Relaxed surfaces of ZnSiO3 (R-3)

Miller indices refer to the conventional cell with roughly a = 4.8 Å, c = 13.8 Å. A slab's termination, or an adsorbate's site, needn't be the most stable one. Unless it was free, the lattice is the bulk crystal's, which may come from another functional.

A (0001) slab (12 O, 4 Si and 4 Zn atoms), relaxed in r2SCAN:
20
Lattice="4.7479 0 0 -2.374 4.1118 0 0 0 22.1679" pbc="T T F"
Zn 0 0 7.376
O 2.928 0.011 7.783
O 0.92 1.571 7.783
O 3.274 2.53 7.783
Si 0 2.741 8.71
Si 2.374 1.371 8.803
O -0.863 1.552 9.762
O 1.461 2.589 9.762
O -0.599 4.083 9.762
Zn 0 0 10.638
Zn 0 2.741 11.53
O 3.286 0.152 12.406
O 0.863 1.189 12.406
O 2.973 2.77 12.406
Si 2.374 1.371 13.365
Si 0 0 13.457
O 1.474 0.211 14.385
O 3.828 1.171 14.385
O 1.82 2.73 14.385
Zn 0 2.741 14.792

A (0001) slab with OH added as an adsorbate (1 H, 37 O, 12 Si and 12 Zn atoms, net moment 1 μB), relaxed in r2SCAN with the first 30 atoms held:
62
Lattice="0 8.2237 0 -7.1219 4.1118 0 0 0 22.1679" pbc="T T F"
Zn 0 0 6.126
Zn -2.374 4.112 6.126
Zn -4.748 8.224 6.126
O -1.474 2.53 6.533
O -4.194 4.123 6.533
O -6.202 5.682 6.533
O -1.454 5.682 6.533
O -3.848 6.642 6.533
O -6.568 8.235 6.533
O -1.82 8.235 6.533
O -3.828 9.794 6.533
O -6.222 10.754 6.533
Si -4.748 2.741 7.46
Si 0 2.741 7.46
Si -2.374 6.853 7.46
Si -2.374 1.371 7.553
Si -4.748 5.482 7.553
Si 0 5.482 7.553
O -0.863 1.552 8.512
O -3.286 2.589 8.512
O -5.347 4.083 8.512
O -0.599 4.083 8.512
O -3.237 5.664 8.512
O -5.66 6.701 8.512
O -0.913 6.701 8.512
O -2.973 8.195 8.512
O -5.611 9.775 8.512
Zn 0 0 9.388
Zn -2.374 4.112 9.388
Zn -4.748 8.224 9.388
Zn -4.741 2.737 10.318
Zn -7.115 6.846 10.276
Zn -2.376 6.841 10.28
O -3.816 4.273 11.128
O -1.456 8.363 11.15
O -3.876 9.381 11.127
O -6.534 10.984 11.13
O -1.765 2.755 11.161
O -6.258 5.296 11.154
O -1.505 5.29 11.153
O -4.15 6.867 11.159
O -6.208 8.364 11.16
Si -4.742 5.462 12.114
Si -7.114 9.595 12.104
Si -2.374 9.569 12.106
Si -2.377 4.108 12.203
Si -4.739 8.214 12.201
Si -7.109 12.317 12.205
O -0.916 1.152 13.133
O -2.97 2.708 13.073
O -5.62 4.27 13.09
O -0.89 4.316 13.132
O -3.29 5.272 13.133
O -5.304 6.837 13.14
O -0.549 6.829 13.128
O -3.269 8.418 13.127
O -5.624 9.443 13.095
Zn -0.007 2.726 13.543
Zn -2.366 6.839 13.551
Zn -4.732 10.929 13.877
O -4.386 3.238 15.629
H -4.755 4.122 15.756

A (0001) slab (36 O, 12 Si and 12 Zn atoms), relaxed in HSE06+D4 with the first 30 atoms held:
60
Lattice="0 8.2237 0 -7.1219 4.1118 0 0 0 22.1679" pbc="T T F"
Zn 0 0 6.126
Zn -2.374 4.112 6.126
Zn -4.748 8.224 6.126
O -1.474 2.53 6.533
O -4.194 4.123 6.533
O -6.202 5.682 6.533
O -1.454 5.682 6.533
O -3.848 6.642 6.533
O -6.568 8.235 6.533
O -1.82 8.235 6.533
O -3.828 9.794 6.533
O -6.222 10.754 6.533
Si -4.748 2.741 7.46
Si 0 2.741 7.46
Si -2.374 6.853 7.46
Si -2.374 1.371 7.553
Si -4.748 5.482 7.553
Si 0 5.482 7.553
O -0.863 1.552 8.512
O -3.286 2.589 8.512
O -5.347 4.083 8.512
O -0.599 4.083 8.512
O -3.237 5.664 8.512
O -5.66 6.701 8.512
O -0.913 6.701 8.512
O -2.973 8.195 8.512
O -5.611 9.775 8.512
Zn 0 0 9.388
Zn -2.374 4.112 9.388
Zn -4.748 8.224 9.388
Zn -4.748 2.741 10.264
Zn 0 2.741 10.264
Zn -2.374 6.853 10.264
O -1.777 2.77 11.132
O -3.834 4.265 11.132
O -6.259 5.3 11.132
O -1.511 5.3 11.132
O -4.151 6.882 11.132
O -6.208 8.377 11.132
O -1.46 8.377 11.132
O -3.885 9.412 11.132
O -6.524 10.994 11.132
Si -2.374 1.371 12.084
Si -4.748 5.482 12.084
Si 0 5.482 12.084
Si 0 0 12.178
Si -2.374 4.112 12.178
Si -4.748 8.224 12.178
O -0.921 1.17 13.1
O -2.927 2.729 13.1
O -5.648 4.324 13.1
O -0.9 4.324 13.1
O -3.295 5.282 13.1
O -5.301 6.841 13.1
O -0.553 6.841 13.1
O -3.274 8.436 13.1
O -5.669 9.394 13.1
Zn -4.748 2.741 13.505
Zn 0 2.741 13.505
Zn -2.374 6.853 13.505
